Relaxed structures from a DFT study of Ag at the Σ7 (321)[-111] symmetric tilt grain boundary in fcc Cu

They can include metastable forms and reference structures, such as a clean host or a free molecule. Learned potentials proposed many of the starting structures, and made any amorphous part.

A periodic cell (AgCu199), relaxed in r2SCAN with the first 32 atoms held:
200
Lattice="8.2576 -3.8621 0 8.2576 7.7243 0 0 0 24.3917" pbc="T T T"
Cu 5.228 -0.902 0.662
Cu 3.164 2.96 0.662
Cu 9.357 2.96 0.662
Cu 7.293 6.822 0.662
Cu 3.298 0.558 1.048
Cu 9.491 0.558 1.048
Cu 7.427 4.42 1.048
Cu 13.62 4.42 1.048
Cu 9.492 -2.159 1.667
Cu 7.427 1.703 1.667
Cu 13.621 1.704 1.667
Cu 11.556 5.566 1.667
Cu 7.43 -0.774 1.836
Cu 5.365 3.088 1.836
Cu 11.559 3.088 1.836
Cu 9.494 6.95 1.836
Cu 4.968 -0.919 22.712
Cu 11.162 -0.919 22.712
Cu 9.097 2.943 22.712
Cu 15.29 2.943 22.712
Cu 6.919 -2.384 23.582
Cu 4.854 1.478 23.582
Cu 11.048 1.478 23.582
Cu 8.983 5.34 23.582
Cu 0.879 0.191 23.867
Cu 7.073 0.191 23.867
Cu 5.008 4.053 23.867
Cu 11.202 4.053 23.867
Cu 2.865 -1.233 23.986
Cu 9.059 -1.233 23.986
Cu 6.994 2.629 23.986
Cu 13.188 2.629 23.986
Cu 7.428 -3.18 2.497
Cu 5.363 0.685 2.496
Cu 11.558 0.683 2.497
Cu 9.492 4.546 2.495
Cu 5.382 -1.778 3.003
Cu 3.317 2.083 3.004
Cu 9.51 2.082 3.003
Cu 7.445 5.943 3.008
Cu 3.28 -0.411 3.41
Cu 9.475 -0.413 3.413
Cu 7.409 3.45 3.415
Cu 13.605 3.45 3.413
Cu 1.229 0.918 3.945
Cu 7.421 0.92 3.945
Cu 11.552 4.784 3.94
Cu 5.359 4.782 3.952
Cu 7.431 -1.53 4.375
Cu 5.366 2.334 4.379
Cu 11.56 2.334 4.369
Cu 9.494 6.193 4.377
Cu 5.347 -0.14 4.882
Cu 11.542 -0.142 4.886
Cu 9.475 3.721 4.881
Cu 15.672 3.72 4.888
Cu 3.288 1.231 5.359
Cu 9.479 1.229 5.361
Cu 7.418 5.092 5.375
Cu 13.615 5.097 5.361
Cu 3.285 -1.251 5.804
Cu 9.475 -1.255 5.811
Cu 7.409 2.61 5.813
Cu 13.61 2.612 5.81
Cu 1.223 0.115 6.31
Cu 7.405 0.112 6.307
Cu 5.349 3.975 6.329
Cu 11.545 3.986 6.293
Cu 7.409 -2.354 6.798
Cu 5.336 1.508 6.798
Cu 11.537 1.518 6.773
Cu 9.473 5.37 6.798
Cu 9.469 2.903 7.246
Cu 5.344 -0.96 7.257
Cu 3.276 2.887 7.254
Cu 7.419 6.768 7.266
Cu 3.28 0.391 7.741
Cu 9.435 0.389 7.742
Cu 13.61 4.265 7.744
Cu 7.417 4.257 7.77
Cu 9.459 -2.093 8.192
Cu 7.382 1.768 8.182
Cu 13.629 1.788 8.182
Cu 11.531 5.649 8.179
Cu 7.395 -0.726 8.711
Cu 5.363 3.123 8.736
Cu 11.521 3.215 8.664
Cu 9.476 7.013 8.703
Cu 5.314 0.69 9.248
Cu 7.372 -3.151 9.258
Ag 11.496 0.742 9.348
Cu 9.44 4.6 9.257
Cu 5.344 -1.771 9.597
Cu 3.272 2.031 9.605
Cu 9.401 2.162 9.579
Cu 7.428 5.983 9.618
Cu 3.269 -0.512 10.132
Cu 13.567 3.359 10.124
Cu 9.402 -0.568 10.187
Cu 7.392 3.372 10.166
Cu 1.18 0.883 10.531
Cu 7.384 0.914 10.517
Cu 11.512 4.771 10.524
Cu 5.425 4.803 10.58
Cu 5.438 2.372 11.408
Cu 9.611 6.259 11.444
Cu 7.49 -1.49 11.469
Cu 11.69 2.419 11.593
Cu 5.293 -0.194 11.681
Cu 9.523 1.239 11.748
Cu 9.453 3.674 11.682
Cu 15.606 3.675 11.695
Cu 11.494 -0.227 11.8
Cu 3.292 1.21 11.798
Cu 7.5 5.109 11.818
Cu 13.603 5.084 11.781
Cu 0.976 0.888 12.876
Cu 7.178 0.879 12.859
Cu 5.125 4.775 12.903
Cu 11.308 4.758 12.877
Cu 9.14 -0.555 13.236
Cu 7.053 3.285 13.229
Cu 2.931 -0.566 13.277
Cu 13.283 3.331 13.305
Cu 9.126 2.141 13.849
Cu 5.001 -1.714 13.874
Cu 2.926 2.134 13.889
Cu 7.066 6.018 13.89
Cu 4.989 0.762 14.049
Cu 9.112 4.62 14.049
Cu 7.06 -3.091 14.068
Cu 11.183 0.761 14.09
Cu 7.06 -0.688 14.703
Cu 4.988 3.168 14.708
Cu 11.183 3.169 14.705
Cu 9.121 7.034 14.716
Cu 9.097 -2.082 15.216
Cu 7.034 1.775 15.202
Cu 13.228 1.778 15.235
Cu 11.161 5.632 15.221
Cu 2.935 0.405 15.636
Cu 9.127 0.41 15.621
Cu 7.061 4.264 15.617
Cu 13.255 4.277 15.644
Cu 9.113 2.935 16.141
Cu 4.986 -0.922 16.154
Cu 11.177 -0.923 16.163
Cu 15.305 2.942 16.164
Cu 7.04 -2.329 16.591
Cu 4.976 1.528 16.584
Cu 11.165 1.529 16.595
Cu 9.099 5.386 16.585
Cu 0.858 0.14 17.098
Cu 7.053 0.142 17.092
Cu 4.987 4 17.098
Cu 11.177 3.998 17.097
Cu 2.913 -1.235 17.577
Cu 9.108 -1.23 17.577
Cu 7.044 2.629 17.569
Cu 13.235 2.631 17.586
Cu 2.918 1.253 18.022
Cu 9.109 1.254 18.018
Cu 7.044 5.114 18.017
Cu 13.238 5.118 18.024
Cu 4.976 -0.111 18.518
Cu 11.168 -0.111 18.524
Cu 9.103 3.748 18.515
Cu 15.297 3.753 18.523
Cu 7.046 -1.503 19.007
Cu 4.982 2.356 19.004
Cu 11.173 2.357 19.011
Cu 9.108 6.217 19.004
Cu 9.103 -2.901 19.469
Cu 7.039 0.962 19.465
Cu 13.232 0.96 19.47
Cu 11.166 4.822 19.468
Cu 2.906 -0.393 19.957
Cu 9.1 -0.391 19.958
Cu 7.035 3.469 19.955
Cu 13.228 3.471 19.962
Cu 4.977 -1.766 20.388
Cu 2.913 2.095 20.388
Cu 9.105 2.096 20.387
Cu 7.041 5.957 20.386
Cu 7.029 -3.136 20.916
Cu 4.965 0.725 20.913
Cu 11.158 0.726 20.917
Cu 9.093 4.587 20.913
Cu 7.054 -0.701 21.451
Cu 4.989 3.159 21.451
Cu 11.182 3.16 21.454
Cu 9.117 7.021 21.451
Cu 9.083 -2.095 21.797
Cu 7.018 1.767 21.796
Cu 13.212 1.766 21.797
Cu 11.146 5.629 21.797
Cu 2.904 0.5 22.331
Cu 9.097 0.501 22.332
Cu 7.033 4.362 22.33
Cu 13.225 4.363 22.333

A periodic cell (AgCu199), relaxed in r2SCAN with the first 32 atoms held:
200
Lattice="8.2576 -3.8621 0 8.2576 7.7243 0 0 0 24.3917" pbc="T T T"
Cu 5.228 -0.902 0.662
Cu 3.164 2.96 0.662
Cu 9.357 2.96 0.662
Cu 7.293 6.822 0.662
Cu 3.298 0.558 1.048
Cu 9.491 0.558 1.048
Cu 7.427 4.42 1.048
Cu 13.62 4.42 1.048
Cu 9.492 -2.159 1.667
Cu 7.427 1.703 1.667
Cu 13.621 1.704 1.667
Cu 11.556 5.566 1.667
Cu 7.43 -0.774 1.836
Cu 5.365 3.088 1.836
Cu 11.559 3.088 1.836
Cu 9.494 6.95 1.836
Cu 4.968 -0.919 22.712
Cu 11.162 -0.919 22.712
Cu 9.097 2.943 22.712
Cu 15.29 2.943 22.712
Cu 6.919 -2.384 23.582
Cu 4.854 1.478 23.582
Cu 11.048 1.478 23.582
Cu 8.983 5.34 23.582
Cu 0.879 0.191 23.867
Cu 7.073 0.191 23.867
Cu 5.008 4.053 23.867
Cu 11.202 4.053 23.867
Cu 2.865 -1.233 23.986
Cu 9.059 -1.233 23.986
Cu 6.994 2.629 23.986
Cu 13.188 2.629 23.986
Cu 7.422 -3.18 2.494
Cu 5.36 0.682 2.495
Cu 11.553 0.681 2.496
Cu 9.487 4.542 2.492
Cu 5.374 -1.783 3.004
Cu 3.312 2.08 3.006
Cu 9.505 2.077 3.006
Cu 7.437 5.94 3.003
Cu 3.272 -0.416 3.412
Cu 9.467 -0.416 3.416
Cu 7.4 3.445 3.413
Cu 13.591 3.443 3.412
Cu 1.218 0.916 3.942
Cu 7.413 0.918 3.945
Cu 5.345 4.773 3.946
Cu 11.536 4.769 3.942
Cu 7.418 -1.534 4.375
Cu 5.355 2.325 4.38
Cu 11.546 2.319 4.38
Cu 9.48 6.184 4.366
Cu 11.526 -0.151 4.888
Cu 5.331 -0.146 4.88
Cu 9.459 3.706 4.881
Cu 15.65 3.713 4.878
Cu 3.273 1.223 5.367
Cu 9.467 1.22 5.374
Cu 7.397 5.083 5.362
Cu 13.59 5.081 5.357
Cu 3.259 -1.271 5.802
Cu 9.458 -1.263 5.818
Cu 7.393 2.604 5.818
Cu 13.582 2.594 5.811
Cu 1.198 0.098 6.289
Cu 7.394 0.114 6.301
Cu 5.327 3.964 6.317
Cu 11.519 3.954 6.309
Cu 7.379 -2.363 6.786
Cu 5.318 1.5 6.804
Cu 11.506 1.487 6.811
Cu 9.443 5.342 6.778
Cu 5.307 -0.972 7.235
Cu 7.379 6.755 7.247
Cu 3.251 2.89 7.262
Cu 9.445 2.884 7.264
Cu 3.253 0.37 7.743
Cu 13.573 4.244 7.74
Cu 9.443 0.372 7.776
Cu 7.378 4.253 7.76
Cu 9.426 -2.141 8.18
Cu 7.369 1.767 8.197
Cu 13.562 1.759 8.187
Cu 11.493 5.605 8.175
Cu 9.449 6.961 8.647
Cu 7.332 -0.707 8.66
Cu 5.314 3.138 8.723
Cu 11.502 3.122 8.715
Cu 7.337 -3.141 9.234
Cu 5.27 0.694 9.243
Cu 9.394 4.561 9.241
Cu 11.469 0.695 9.274
Cu 5.299 -1.762 9.559
Cu 3.271 2.07 9.561
Cu 9.434 2.105 9.6
Cu 7.389 5.99 9.587
Cu 3.23 -0.537 10.148
Cu 13.562 3.369 10.112
Cu 7.36 3.367 10.151
Ag 9.317 -0.671 10.358
Cu 1.127 0.681 10.527
Cu 7.291 0.935 10.542
Cu 5.292 4.792 10.522
Cu 11.439 4.767 10.51
Cu 5.422 2.42 11.501
Cu 11.656 2.429 11.462
Cu 5.238 -0.139 11.693
Cu 11.514 -0.124 11.745
Cu 3.222 1.277 11.739
Cu 9.402 3.729 11.693
Cu 15.561 3.713 11.713
Cu 13.511 5.108 11.724
Cu 9.572 6.239 11.658
Cu 9.482 1.348 11.813
Cu 7.391 5.131 11.76
Cu 7.345 -1.459 12.047
Cu 9.262 -2.92 12.88
Cu 7.192 0.946 12.889
Cu 5.143 4.79 12.883
Cu 11.319 4.766 12.883
Cu 3.008 -0.515 13.262
Cu 9.236 -0.47 13.305
Cu 7.114 3.341 13.257
Cu 13.304 3.336 13.265
Cu 5.07 -1.708 13.847
Cu 2.999 2.159 13.871
Cu 9.163 2.175 13.924
Cu 7.108 6.018 13.877
Cu 7.102 -3.109 14.111
Cu 5.036 0.771 14.092
Cu 11.24 0.792 14.11
Cu 9.158 4.643 14.079
Cu 7.12 -0.678 14.695
Cu 5.045 3.19 14.709
Cu 11.232 3.196 14.728
Cu 9.175 7.051 14.696
Cu 9.153 -2.064 15.224
Cu 7.073 1.797 15.232
Cu 13.278 1.8 15.226
Cu 11.219 5.661 15.212
Cu 2.976 0.426 15.633
Cu 7.107 4.285 15.638
Cu 13.298 4.29 15.637
Cu 9.167 0.431 15.665
Cu 5.03 -0.911 16.144
Cu 11.219 -0.907 16.157
Cu 9.153 2.96 16.186
Cu 15.351 2.953 16.16
Cu 7.08 -2.316 16.595
Cu 5.01 1.543 16.595
Cu 11.209 1.548 16.605
Cu 9.147 5.41 16.588
Cu 0.895 0.153 17.094
Cu 7.084 0.15 17.098
Cu 5.023 4.016 17.1
Cu 11.218 4.023 17.106
Cu 2.951 -1.216 17.577
Cu 9.141 -1.22 17.586
Cu 7.074 2.642 17.589
Cu 13.271 2.645 17.585
Cu 2.947 1.267 18.023
Cu 9.138 1.266 18.037
Cu 7.078 5.128 18.023
Cu 13.272 5.132 18.023
Cu 5.003 -0.101 18.52
Cu 11.196 -0.101 18.525
Cu 9.132 3.767 18.534
Cu 15.327 3.762 18.523
Cu 7.071 -1.495 19.012
Cu 5.005 2.367 19.01
Cu 11.199 2.37 19.014
Cu 9.137 6.231 19.007
Cu 9.126 -2.893 19.47
Cu 7.059 0.968 19.473
Cu 13.255 0.97 19.47
Cu 11.193 4.836 19.472
Cu 2.927 -0.383 19.959
Cu 9.119 -0.385 19.965
Cu 7.054 3.478 19.964
Cu 13.249 3.48 19.961
Cu 4.996 -1.758 20.389
Cu 2.93 2.103 20.389
Cu 9.123 2.104 20.393
Cu 7.061 5.965 20.388
Cu 7.044 -3.13 20.919
Cu 4.978 0.732 20.918
Cu 11.172 0.732 20.919
Cu 9.108 4.596 20.921
Cu 7.063 -0.698 21.458
Cu 4.998 3.165 21.455
Cu 11.192 3.166 21.456
Cu 9.128 7.028 21.455
Cu 9.093 -2.091 21.797
Cu 7.027 1.772 21.797
Cu 13.222 1.773 21.796
Cu 11.158 5.636 21.796
Cu 2.91 0.503 22.333
Cu 9.103 0.503 22.334
Cu 7.038 4.366 22.334
Cu 13.232 4.366 22.333

A periodic cell (AgCu199), relaxed in r2SCAN with the first 32 atoms held:
200
Lattice="8.2576 -3.8621 0 8.2576 7.7243 0 0 0 24.3917" pbc="T T T"
Cu 5.228 -0.902 0.662
Cu 3.164 2.96 0.662
Cu 9.357 2.96 0.662
Cu 7.293 6.822 0.662
Cu 3.298 0.558 1.048
Cu 9.491 0.558 1.048
Cu 7.427 4.42 1.048
Cu 13.62 4.42 1.048
Cu 9.492 -2.159 1.667
Cu 7.427 1.703 1.667
Cu 13.621 1.704 1.667
Cu 11.556 5.566 1.667
Cu 7.43 -0.774 1.836
Cu 5.365 3.088 1.836
Cu 11.559 3.088 1.836
Cu 9.494 6.95 1.836
Cu 4.968 -0.919 22.712
Cu 11.162 -0.919 22.712
Cu 9.097 2.943 22.712
Cu 15.29 2.943 22.712
Cu 6.919 -2.384 23.582
Cu 4.854 1.478 23.582
Cu 11.048 1.478 23.582
Cu 8.983 5.34 23.582
Cu 0.879 0.191 23.867
Cu 7.073 0.191 23.867
Cu 5.008 4.053 23.867
Cu 11.202 4.053 23.867
Cu 2.865 -1.233 23.986
Cu 9.059 -1.233 23.986
Cu 6.994 2.629 23.986
Cu 13.188 2.629 23.986
Cu 7.432 -3.18 2.494
Cu 5.368 0.684 2.493
Cu 11.563 0.683 2.497
Cu 9.497 4.546 2.49
Cu 5.389 -1.781 3.001
Cu 3.324 2.083 3.004
Cu 9.519 2.082 3
Cu 7.452 5.942 3.003
Cu 3.292 -0.412 3.409
Cu 9.486 -0.414 3.409
Cu 7.42 3.449 3.409
Cu 13.614 3.448 3.411
Cu 1.242 0.916 3.94
Cu 7.436 0.917 3.939
Cu 5.372 4.78 3.946
Cu 11.565 4.779 3.94
Cu 7.446 -1.533 4.367
Cu 5.381 2.332 4.372
Cu 11.576 2.33 4.374
Cu 9.51 6.192 4.366
Cu 5.366 -0.142 4.877
Cu 11.562 -0.142 4.886
Cu 9.495 3.722 4.871
Cu 15.687 3.715 4.88
Cu 3.309 1.232 5.359
Cu 9.504 1.229 5.351
Cu 7.439 5.09 5.363
Cu 13.633 5.092 5.355
Cu 3.308 -1.256 5.798
Cu 9.501 -1.258 5.797
Cu 7.434 2.606 5.799
Cu 13.63 2.604 5.808
Cu 1.246 0.105 6.298
Cu 7.438 0.11 6.297
Cu 5.377 3.972 6.313
Cu 11.572 3.974 6.303
Cu 7.436 -2.361 6.781
Cu 5.366 1.507 6.787
Cu 11.565 1.506 6.797
Cu 9.501 5.37 6.783
Cu 5.375 -0.964 7.246
Cu 9.504 2.906 7.223
Cu 3.313 2.901 7.261
Cu 7.441 6.758 7.259
Cu 3.313 0.392 7.731
Cu 9.506 0.39 7.718
Cu 7.444 4.251 7.748
Cu 13.64 4.259 7.733
Cu 9.503 -2.107 8.157
Cu 7.424 1.765 8.167
Cu 13.632 1.764 8.181
Cu 11.571 5.635 8.167
Cu 7.442 -0.727 8.682
Cu 5.381 3.138 8.714
Cu 11.581 3.147 8.704
Cu 9.514 7.004 8.698
Cu 7.434 -3.155 9.228
Cu 5.346 0.694 9.219
Cu 11.55 0.71 9.25
Cu 9.494 4.574 9.211
Cu 9.499 2.112 9.509
Cu 5.398 -1.766 9.589
Cu 3.329 2.084 9.591
Cu 7.469 5.955 9.597
Cu 3.307 -0.486 10.104
Cu 9.499 -0.528 10.052
Cu 7.446 3.365 10.131
Cu 13.663 3.387 10.086
Cu 1.24 0.926 10.509
Cu 7.391 0.899 10.496
Cu 5.389 4.79 10.518
Cu 11.568 4.814 10.5
Cu 7.544 -1.485 11.365
Cu 5.498 2.354 11.36
Cu 11.79 2.458 11.37
Cu 9.611 6.281 11.377
Cu 11.628 -0.234 11.649
Cu 9.483 3.776 11.614
Cu 5.312 -0.212 11.663
Cu 15.645 3.676 11.664
Cu 3.337 1.212 11.794
Ag 9.585 1.246 11.826
Cu 7.468 5.106 11.801
Cu 13.656 5.081 11.787
Cu 0.975 0.875 12.856
Cu 7.115 0.89 12.878
Cu 13.358 0.937 12.875
Cu 11.311 4.76 12.859
Cu 7.013 3.301 13.236
Cu 2.9 -0.57 13.257
Cu 9.005 -0.626 13.334
Cu 13.242 3.332 13.295
Cu 4.968 -1.708 13.868
Cu 2.877 2.154 13.861
Cu 7.036 6.032 13.874
Cu 7.041 -3.071 14.039
Cu 4.934 0.767 14.045
Cu 9.04 2.186 13.984
Cu 9.095 4.646 14.017
Cu 11.142 0.752 14.083
Cu 6.992 -0.676 14.747
Cu 4.945 3.179 14.692
Cu 11.147 3.177 14.709
Cu 9.091 7.038 14.713
Cu 9.063 -2.104 15.243
Cu 6.97 1.782 15.229
Cu 13.197 1.781 15.221
Cu 11.131 5.636 15.211
Cu 2.902 0.409 15.623
Cu 7.04 4.271 15.607
Cu 13.231 4.281 15.633
Cu 9.084 0.404 15.656
Cu 4.944 -0.921 16.161
Cu 11.145 -0.923 16.152
Cu 15.279 2.946 16.155
Cu 9.083 2.954 16.208
Cu 7.007 -2.331 16.602
Cu 4.934 1.531 16.59
Cu 11.137 1.531 16.591
Cu 9.076 5.395 16.586
Cu 0.831 0.135 17.107
Cu 7.017 0.146 17.115
Cu 4.963 4.002 17.088
Cu 11.16 4.007 17.101
Cu 2.888 -1.231 17.577
Cu 9.081 -1.233 17.589
Cu 7.014 2.635 17.584
Cu 13.213 2.632 17.576
Cu 2.89 1.254 18.021
Cu 9.085 1.254 18.037
Cu 7.024 5.116 18.013
Cu 13.216 5.118 18.026
Cu 4.95 -0.109 18.526
Cu 11.149 -0.11 18.519
Cu 9.084 3.76 18.539
Cu 15.275 3.75 18.524
Cu 7.025 -1.504 19.015
Cu 4.96 2.359 19.006
Cu 11.156 2.359 19.008
Cu 9.09 6.22 19.011
Cu 9.085 -2.901 19.474
Cu 7.019 0.964 19.477
Cu 13.216 0.963 19.464
Cu 11.152 4.826 19.473
Cu 2.89 -0.391 19.96
Cu 9.085 -0.391 19.964
Cu 7.019 3.473 19.962
Cu 13.213 3.47 19.96
Cu 4.963 -1.766 20.392
Cu 2.899 2.096 20.388
Cu 9.093 2.097 20.394
Cu 7.027 5.957 20.388
Cu 7.017 -3.137 20.919
Cu 4.952 0.728 20.918
Cu 11.148 0.726 20.915
Cu 9.083 4.591 20.924
Cu 4.981 3.162 21.45
Cu 7.047 -0.701 21.454
Cu 11.176 3.161 21.452
Cu 9.111 7.023 21.453
Cu 9.075 -2.096 21.8
Cu 7.009 1.767 21.801
Cu 13.204 1.766 21.797
Cu 11.14 5.63 21.8
Cu 2.899 0.501 22.334
Cu 9.093 0.501 22.335
Cu 7.027 4.363 22.335
Cu 13.22 4.363 22.334

A slab (AgCu199), relaxed in r2SCAN with the first 32 atoms held:
200
Lattice="8.2576 -3.8621 0 8.2576 7.7243 0 0 0 36.37" pbc="T T F"
Cu 4.974 -0.899 16.291
Cu 11.168 -0.899 16.291
Cu 9.103 2.963 16.291
Cu 15.297 2.963 16.291
Cu 6.921 -2.365 17.173
Cu 4.856 1.497 17.173
Cu 11.05 1.497 17.173
Cu 8.985 5.359 17.173
Cu 0.884 0.216 17.443
Cu 7.078 0.216 17.443
Cu 5.014 4.078 17.443
Cu 11.207 4.078 17.443
Cu 2.869 -1.207 17.562
Cu 9.063 -1.207 17.562
Cu 6.998 2.655 17.562
Cu 13.192 2.655 17.562
Cu 5.237 -0.889 18.631
Cu 11.431 -0.889 18.631
Cu 9.366 2.973 18.631
Cu 15.559 2.973 18.631
Cu 3.312 0.571 19.028
Cu 9.506 0.571 19.028
Cu 7.441 4.433 19.028
Cu 13.635 4.433 19.028
Cu 9.502 -2.153 19.629
Cu 7.438 1.709 19.629
Cu 13.631 1.709 19.629
Cu 11.566 5.571 19.629
Cu 7.442 -0.772 19.793
Cu 5.377 3.09 19.793
Cu 11.571 3.09 19.793
Cu 9.506 6.952 19.793
Cu 9.113 -2.841 6.509
Cu 7.048 1.021 6.508
Cu 13.242 1.021 6.508
Cu 11.177 4.883 6.508
Cu 2.886 -0.374 6.901
Cu 9.08 -0.374 6.901
Cu 7.015 3.488 6.901
Cu 13.209 3.488 6.901
Cu 4.951 -1.746 7.311
Cu 2.887 2.116 7.311
Cu 9.08 2.116 7.311
Cu 7.016 5.979 7.311
Cu 7.004 -3.139 7.755
Cu 4.94 0.723 7.755
Cu 11.133 0.723 7.755
Cu 9.068 4.585 7.755
Cu 6.991 -0.691 8.222
Cu 4.926 3.172 8.222
Cu 11.12 3.172 8.222
Cu 9.055 7.034 8.222
Cu 9.061 -2.032 8.763
Cu 6.997 1.83 8.763
Cu 13.19 1.83 8.763
Cu 11.126 5.692 8.763
Cu 2.886 0.459 9.226
Cu 9.08 0.459 9.226
Cu 7.015 4.321 9.226
Cu 13.208 4.321 9.226
Cu 4.956 -0.92 9.696
Cu 11.149 -0.92 9.696
Cu 9.085 2.942 9.696
Cu 15.278 2.942 9.696
Cu 7.017 -2.303 10.172
Cu 4.953 1.559 10.172
Cu 11.146 1.559 10.172
Cu 9.082 5.421 10.172
Cu 0.828 0.165 10.643
Cu 7.021 0.165 10.643
Cu 4.957 4.027 10.643
Cu 11.15 4.027 10.643
Cu 2.896 -1.209 11.13
Cu 9.089 -1.209 11.13
Cu 7.025 2.653 11.13
Cu 13.218 2.653 11.13
Cu 2.896 1.277 11.598
Cu 9.089 1.277 11.598
Cu 7.025 5.14 11.598
Cu 13.218 5.14 11.598
Cu 4.959 -0.094 12.08
Cu 11.153 -0.094 12.081
Cu 9.088 3.768 12.081
Cu 15.282 3.768 12.081
Cu 7.031 -1.478 12.573
Cu 4.967 2.384 12.573
Cu 11.16 2.384 12.573
Cu 9.096 6.246 12.573
Cu 9.09 -2.877 13.033
Cu 7.026 0.985 13.033
Cu 13.219 0.985 13.033
Cu 11.155 4.847 13.033
Cu 2.896 -0.373 13.523
Cu 9.089 -0.373 13.523
Cu 7.025 3.489 13.523
Cu 13.218 3.489 13.523
Cu 4.97 -1.743 13.963
Cu 2.906 2.119 13.963
Cu 9.099 2.119 13.963
Cu 7.035 5.981 13.963
Cu 7.026 -3.118 14.481
Cu 4.962 0.744 14.481
Cu 11.155 0.744 14.481
Cu 9.091 4.606 14.481
Cu 7.052 -0.683 15.02
Cu 4.987 3.179 15.02
Cu 11.181 3.179 15.02
Cu 9.116 7.041 15.02
Cu 9.081 -2.077 15.37
Cu 7.017 1.785 15.37
Cu 13.21 1.786 15.37
Cu 11.146 5.648 15.37
Cu 2.907 0.519 15.898
Cu 9.1 0.519 15.898
Cu 7.036 4.381 15.898
Cu 13.229 4.381 15.898
Cu 7.444 -3.175 20.478
Cu 5.38 0.687 20.478
Cu 11.573 0.687 20.478
Cu 9.509 4.548 20.479
Cu 5.397 -1.774 20.98
Cu 3.333 2.089 20.98
Cu 9.526 2.088 20.982
Cu 7.462 5.95 20.979
Cu 3.297 -0.412 21.388
Cu 9.492 -0.412 21.39
Cu 7.428 3.45 21.39
Cu 13.619 3.45 21.388
Cu 1.249 0.927 21.916
Cu 7.444 0.927 21.917
Cu 5.378 4.788 21.916
Cu 11.57 4.787 21.917
Cu 7.451 -1.521 22.346
Cu 5.388 2.341 22.346
Cu 11.581 2.341 22.347
Cu 9.515 6.202 22.347
Cu 5.368 -0.14 22.866
Cu 11.563 -0.14 22.866
Cu 9.498 3.72 22.871
Cu 15.69 3.721 22.865
Cu 3.312 1.234 23.333
Cu 9.507 1.234 23.34
Cu 7.441 5.095 23.335
Cu 13.633 5.093 23.334
Cu 3.305 -1.252 23.79
Cu 9.5 -1.248 23.794
Cu 7.437 2.613 23.796
Cu 13.629 2.612 23.792
Cu 1.243 0.123 24.287
Cu 7.439 0.124 24.289
Cu 5.375 3.985 24.289
Cu 11.565 3.983 24.292
Cu 7.437 -2.352 24.759
Cu 5.374 1.512 24.759
Cu 11.567 1.513 24.763
Cu 9.501 5.373 24.763
Cu 5.369 -0.98 25.241
Cu 3.307 2.887 25.245
Cu 7.434 6.747 25.245
Cu 9.5 2.883 25.259
Cu 3.302 0.396 25.716
Cu 9.5 0.4 25.733
Cu 7.435 4.259 25.725
Cu 13.625 4.257 25.724
Cu 9.492 -2.075 26.19
Cu 7.432 1.788 26.194
Cu 13.622 1.786 26.191
Cu 11.556 5.648 26.189
Cu 7.433 -0.697 26.668
Cu 5.371 3.17 26.676
Cu 11.558 3.169 26.684
Cu 9.496 7.035 26.672
Cu 7.426 -3.172 27.139
Cu 5.353 0.686 27.129
Cu 11.557 0.693 27.142
Cu 9.492 4.553 27.142
Cu 5.344 -1.805 27.605
Cu 9.473 2.05 27.649
Cu 3.278 2.057 27.602
Cu 7.409 5.923 27.606
Cu 3.271 -0.457 28.136
Cu 9.469 -0.457 28.14
Cu 7.405 3.404 28.149
Cu 13.594 3.401 28.145
Cu 7.377 0.942 28.576
Cu 1.219 0.959 28.611
Cu 5.354 4.816 28.611
Cu 11.548 4.822 28.611
Cu 7.425 -1.514 29.061
Cu 5.363 2.34 29.058
Cu 11.554 2.346 29.064
Cu 9.491 6.223 29.06
Cu 5.349 -0.152 29.466
Cu 11.58 -0.16 29.458
Cu 15.681 3.722 29.466
Cu 9.496 3.763 29.47
Cu 3.325 1.244 29.861
Cu 7.455 5.121 29.864
Cu 13.652 5.109 29.864
Ag 9.422 1.209 30.165
